Relaxed structures from a DFT study of N on O's site next to a vacancy of Zn in ZnO (P63mc)

They can include metastable forms, forms that only their symmetry keeps from distorting, and reference structures, such as a clean host or a free molecule. Many lattices were held, and may come from another functional. Learned potentials proposed many of the starting structures, and made any amorphous part.

A supercell with the defect (1 N, 69 O and 69 Zn atoms, charge +1, net moment 2 μB), relaxed in HSE06:
139
Lattice="0 11.2078 -5.2115 8.0885 -8.4059 -5.2115 -8.0885 -8.4059 -5.2115" pbc="T T T"
O 0.018 -3.719 -13.681
O 0.007 -9.324 -13.649
Zn -1.601 -4.657 -13.052
Zn 0.021 -7.434 -13.048
Zn 1.625 -4.678 -13.018
Zn -3.226 -1.871 -13.049
Zn -0.01 -1.878 -12.993
Zn 3.253 -1.883 -12.965
O 0.022 -13.055 -11.066
O -1.601 -10.274 -11.055
O -3.223 -7.476 -11.073
O -0.002 -7.437 -11.069
O 3.224 -7.317 -11.117
O -1.61 -4.644 -11.071
O 1.597 -4.645 -11.053
O -3.215 -1.862 -11.058
O -1.619 0.937 -11.052
O -4.852 0.982 -11.115
O 0.004 -1.867 -11.037
O 3.232 -1.878 -11.016
O 1.583 0.906 -11.021
O 4.881 0.907 -11.004
Zn -3.24 -3.743 -10.478
Zn -4.816 -0.87 -10.547
Zn -6.471 1.882 -10.452
Zn 3.229 1.876 -10.52
Zn -0.019 -14.976 -10.439
Zn -1.611 -12.143 -10.411
Zn -1.641 -6.483 -10.448
Zn 1.664 -6.54 -10.409
Zn 3.231 -3.765 -10.413
Zn 0.007 -3.731 -10.408
Zn -1.593 -0.919 -10.436
Zn 1.62 -0.937 -10.393
Zn 4.844 -0.941 -10.393
Zn -3.231 1.872 -10.436
Zn 0.003 1.862 -10.407
Zn 6.462 1.878 -10.422
Zn 1.664 -12.517 -10.287
Zn -0.316 -9.114 -10.284
O -3.218 -9.345 -8.489
O -4.848 -6.553 -8.476
O -1.602 -6.55 -8.469
O -3.231 -3.753 -8.478
O -6.451 -3.743 -8.451
O -4.821 -0.891 -8.54
O -6.472 1.882 -8.493
O -3.232 1.882 -8.481
O 3.232 1.864 -8.49
O -4.854 4.681 -8.459
O -1.602 -12.141 -8.443
O 1.623 -12.149 -8.435
O -0.006 -9.343 -8.434
O 1.606 -6.516 -8.432
O 4.859 -6.513 -8.435
O -0.007 -3.728 -8.431
O 3.235 -3.737 -8.433
O 6.486 -3.727 -8.429
O -1.614 -0.921 -8.447
O 1.607 -0.941 -8.415
O 4.856 -0.941 -8.412
O -0.012 1.87 -8.432
O 6.481 1.878 -8.442
O -1.629 4.672 -8.445
O 1.608 4.682 -8.413
O 4.864 4.676 -8.446
Zn -6.435 -1.848 -8.312
O 3.237 -9.336 -8.156
Zn -3.229 -1.872 -8.026
Zn -4.859 -10.249 -7.879
Zn -3.223 -7.481 -7.854
Zn -4.832 -4.701 -7.856
Zn 4.845 0.95 -7.857
Zn 3.241 3.72 -7.87
Zn -1.634 -10.287 -7.796
Zn 1.644 -10.259 -7.811
Zn 4.827 -10.273 -7.794
Zn 3.235 -7.477 -7.844
Zn 0.026 -7.447 -7.782
Zn -1.604 -4.686 -7.835
Zn 1.619 -4.663 -7.804
Zn 4.852 -4.664 -7.812
Zn -0.007 -1.869 -7.807
Zn 3.227 -1.876 -7.819
Zn 6.473 -1.867 -7.831
Zn 1.623 0.945 -7.845
Zn -4.853 0.96 -7.783
Zn -1.638 0.957 -7.82
Zn -3.243 3.724 -7.796
Zn -0.013 3.734 -7.822
Zn -1.611 6.521 -7.788
Zn 1.614 6.541 -7.796
O -6.475 -7.454 -5.871
O -3.209 -7.477 -5.878
O -4.823 -4.73 -5.869
O -1.602 -4.692 -5.853
N -3.431 -1.929 -5.881
O 1.603 0.93 -5.856
O 3.243 3.717 -5.87
O -0.002 9.361 -5.857
O 0.012 -7.478 -5.821
O 6.464 -7.466 -5.849
O 3.23 -7.429 -5.809
O 1.605 -4.656 -5.821
O 4.867 -4.645 -5.826
O -0.087 -1.868 -5.825
O 3.2 -1.879 -5.834
O -1.642 0.934 -5.843
O -0.009 3.729 -5.836
O -3.222 3.761 -5.833
O -1.622 6.534 -5.817
O 1.614 6.543 -5.774
O -4.621 -1.7 -5.636
Zn 4.8 -0.936 -5.253
Zn 1.624 4.619 -5.281
Zn -0.044 7.514 -5.257
Zn -4.827 -6.633 -5.213
Zn -1.601 -6.569 -5.202
Zn 1.622 -6.526 -5.191
Zn 4.846 -6.527 -5.221
Zn -0.001 -3.735 -5.191
Zn 3.23 -3.748 -5.202
Zn -1.642 -0.875 -5.177
Zn 1.571 -0.937 -5.245
Zn 3.23 1.845 -5.247
Zn -3.29 1.858 -5.205
Zn -0.016 1.858 -5.227
Zn -1.623 4.663 -5.199
Zn -3.206 -3.924 -5.136
O 1.599 -0.932 -3.267
O -3.23 -3.755 -3.216
O -0.004 -3.739 -3.21
O 3.232 -3.738 -3.212
O -1.637 -0.942 -3.239
O -0.007 1.867 -3.243
Zn -0.012 -1.859 -2.622
Zn -1.641 0.937 -2.617
Zn 1.613 0.931 -2.64
Zn -0.002 3.727 -2.633
